Relaxed surfaces of Zr4SiC2 (Cmcm)

Miller indices refer to the conventional cell with roughly a = 3.4 Å, b = 11.3 Å, c = 11.7 Å. A slab's termination, or an adsorbate's site, needn't be the most stable one. Unless it was free, the lattice is the bulk crystal's, which may come from another functional.

A (131) slab (20 C, 10 Si and 40 Zr atoms), relaxed in r2SCAN with the first 27 atoms held:
70
Lattice="7.6354 0 0 2.3332 11.9745 0 0 0 27.177" pbc="T T F"
Zr 2.969 10.363 11.46
C 8.31 11.014 11.837
Zr 6.083 11.497 12.241
Zr 5.157 5.463 12.458
Si 7.378 7.14 12.515
C 2.93 4.856 12.625
Zr 2.394 7.12 12.611
Zr 8.271 4.107 12.699
Zr 6.513 1.094 12.787
C 5.977 3.358 12.772
Si 1.529 1.074 12.883
Zr 3.75 2.751 12.94
Zr 5.157 8.691 13.157
C 2.93 9.174 13.561
Zr 8.271 9.826 13.938
C 5.977 10.477 14.315
Zr 3.75 10.96 14.719
Zr 2.824 4.926 14.936
Si 5.044 6.603 14.994
C 8.233 4.319 15.104
Zr 7.696 6.582 15.09
Zr 5.938 3.57 15.178
Zr 4.18 0.557 15.266
C 3.643 2.821 15.251
Si 6.832 0.536 15.361
Zr 1.416 2.214 15.419
Zr 2.824 8.154 15.636
Si 4.436 8.301 7.391
Zr 2.262 6.539 7.624
C 7.691 5.996 7.74
Zr 7.06 8.18 7.722
Zr 3.661 2.433 7.825
Si 6.209 2.483 7.751
C 3.055 4.49 7.803
Zr 5.326 5.268 7.951
Zr 0.789 3.9 8.058
Zr 2.235 9.742 8.293
C 7.648 10.171 8.631
Zr 5.254 10.772 9.125
C 2.988 11.473 9.364
Zr 6.054 0.066 9.672
Zr 7.544 6.018 10.058
Si 2.117 7.698 10.058
Zr 4.777 7.672 10.088
Zr 1.197 1.581 10.207
C 5.279 5.4 10.167
Si 3.834 1.593 10.327
C 8.337 3.894 10.3
Zr 2.967 4.657 10.27
Zr 6.082 3.284 10.434
Zr 7.53 9.222 10.72
C 5.264 9.714 11.083
C 8.243 8.652 16.03
Zr 5.956 9.309 16.372
C 3.676 9.954 16.837
Zr 9.02 10.457 17.186
Zr 8.181 4.384 17.359
Zr 3.66 3.007 17.476
C 5.96 3.797 17.59
Zr 5.387 6.036 17.595
Zr 1.877 0.042 17.738
C 1.299 2.253 17.724
Zr 6.729 1.753 17.826
Si 2.765 5.983 17.799
Si 4.494 0.075 17.962
Zr 8.162 7.584 18.015
C 5.988 8.121 18.524
Zr 3.636 8.764 18.668
C 8.896 9.297 19.101
Zr 6.871 9.862 19.531
